Relaxed surfaces of Zn2SbN3 (Cmc21)

Miller indices refer to the conventional cell with roughly a = 9.9 Å, b = 5.7 Å, c = 5.4 Å. A slab's termination, or an adsorbate's site, needn't be the most stable one. Unless it was free, the lattice is the bulk crystal's, which may come from another functional.

A (100) slab (18 N, 6 Sb and 12 Zn atoms), relaxed in r2SCAN:
36
Lattice="5.3958 0 0 0 5.7504 0 0 0 27.7043" pbc="T T F"
N 0.708 1.892 7.2
N 3.406 3.858 7.2
Zn 2.598 2.117 7.391
Zn 5.296 3.634 7.391
N 3.442 0.913 8.839
Sb 0.085 1.01 8.827
Sb 2.783 4.74 8.827
N 0.745 4.837 8.839
N 0.674 1.886 10.5
N 3.372 3.865 10.5
Zn 2.699 1.962 10.593
Zn 0.001 3.788 10.593
Zn 0.001 0.927 12.127
Zn 2.699 4.823 12.127
N 3.371 0.974 12.209
N 0.673 4.777 12.209
Sb 2.755 1.855 13.852
N 0.718 1.965 13.852
N 3.416 3.785 13.852
Sb 0.057 3.895 13.852
N 3.371 0.974 15.496
N 0.673 4.777 15.496
Zn 0.001 0.927 15.577
Zn 2.699 4.823 15.577
Zn 2.699 1.962 17.111
Zn 0.001 3.788 17.111
N 0.674 1.886 17.204
N 3.372 3.865 17.204
N 3.442 0.913 18.866
Sb 0.085 1.01 18.877
Sb 2.783 4.74 18.877
N 0.745 4.837 18.866
Zn 2.598 2.117 20.314
Zn 5.296 3.634 20.314
N 0.708 1.892 20.504
N 3.406 3.858 20.504

A (001) slab (12 N, 4 Sb and 8 Zn atoms), relaxed in r2SCAN with the first 12 atoms held:
24
Lattice="5.7606 0 0 2.8905 4.983 0 0 0 23.0925" pbc="T T F"
Zn 2.368 2.444 9.838
Zn 5.349 4.161 9.838
Sb 5.248 0.89 9.895
N 3.384 0.836 10.51
N 6.23 2.475 10.51
N 3.341 4.2 10.557
Zn 3.302 0.822 12.536
Zn 6.283 2.539 12.536
Sb 3.403 4.093 12.593
N 2.421 2.508 13.208
N 5.267 4.147 13.208
N 5.31 0.783 13.255
Sb 3.341 4.2 6.845
Zn 3.25 0.885 7.542
Zn 6.254 2.616 7.542
N 2.421 2.622 7.755
N 5.168 4.204 7.755
N 5.277 0.84 7.852
Sb 5.286 0.824 15.33
Zn 2.41 2.462 15.332
Zn 5.312 4.134 15.332
N 3.364 0.81 15.729
N 6.262 2.48 15.729
N 3.388 4.12 15.66

A (010) slab (24 N, 8 Sb and 16 Zn atoms), relaxed in r2SCAN:
48
Lattice="5.3958 0 0 0 9.9836 0 0 0 23.9739" pbc="T T F"
N 3.385 3.339 7.221
N 3.385 6.645 7.221
Sb 5.326 0 7.323
N 3.407 0 7.421
Zn 5.263 3.257 7.535
Zn 5.263 6.727 7.535
Sb 2.786 4.992 8.027
Zn 2.716 1.718 8.09
Zn 2.716 8.265 8.09
N 0.717 1.625 8.154
N 0.732 4.992 8.214
N 0.717 8.358 8.154
N 3.417 4.992 10.043
Zn 0.005 1.703 10.091
N 3.392 1.653 10.084
Zn 0.005 8.28 10.091
N 3.392 8.33 10.084
Sb 0.05 4.992 10.172
Sb 2.78 0 10.941
N 0.696 3.342 11.02
Zn 2.723 3.282 11.03
N 0.696 6.642 11.02
Zn 2.723 6.701 11.03
N 0.738 0 11.082
N 3.436 0 12.892
Zn 0.025 3.282 12.944
Zn 0.025 6.701 12.944
Sb 0.082 0 13.033
N 3.394 3.342 12.954
N 3.394 6.642 12.954
Sb 2.747 4.992 13.802
N 0.694 1.653 13.89
Zn 2.703 1.703 13.883
N 0.719 4.992 13.931
N 0.694 8.33 13.89
Zn 2.703 8.28 13.883
N 3.415 1.625 15.82
N 3.43 4.992 15.76
N 3.415 8.358 15.82
Zn 0.018 1.718 15.884
Sb 0.088 4.992 15.947
Zn 0.018 8.265 15.884
Zn 2.565 3.257 16.439
Zn 2.565 6.727 16.439
N 0.709 0 16.553
Sb 2.628 0 16.651
N 0.687 3.339 16.753
N 0.687 6.645 16.753

A (310) slab (24 N, 8 Sb and 16 Zn atoms), relaxed in r2SCAN:
48
Lattice="5.3958 0 0 0 9.9659 0 0 0 23.9561" pbc="T T F"
Sb 2.757 4.108 6.898
N 0.682 7.439 7.226
N 0.701 0.832 7.375
N 0.788 4.158 7.411
Zn 2.569 7.46 7.511
Zn 2.582 0.906 7.557
Zn 5.365 9.126 7.889
Zn 0.012 2.46 8.122
N 3.399 2.58 8.088
N 3.421 5.738 8.093
Sb 0.06 5.844 8.163
N 3.363 9.142 8.163
Zn 2.708 2.602 9.97
N 0.689 2.491 10.073
N 0.664 5.819 10.069
Zn 2.684 5.77 10.089
Sb 2.761 9.082 10.07
N 0.733 9.171 10.125
N 3.433 0.809 10.976
Sb 0.076 0.887 11.042
N 3.385 4.14 11.042
Zn 0.012 4.17 10.956
Zn 0.011 7.427 11.05
N 3.383 7.466 10.993
N 0.687 0.837 12.914
Sb 2.774 4.09 12.914
Zn 2.709 7.516 12.906
Zn 2.71 0.807 13
N 0.735 4.168 12.98
N 0.685 7.477 12.963
N 3.431 5.772 13.831
N 3.387 2.486 13.883
Sb 0.064 5.861 13.886
N 3.362 9.124 13.887
Zn 5.382 9.173 13.867
Zn 0.01 2.375 13.986
Zn 2.71 2.517 15.834
N 0.665 5.801 15.793
Sb 2.758 9.099 15.794
N 0.701 2.397 15.868
N 0.723 9.205 15.863
Zn 2.667 5.817 16.067
Zn 5.28 4.071 16.4
Zn 5.266 7.483 16.445
N 3.486 0.819 16.545
N 3.399 4.145 16.582
N 3.379 7.504 16.73
Sb 0.059 0.869 17.058
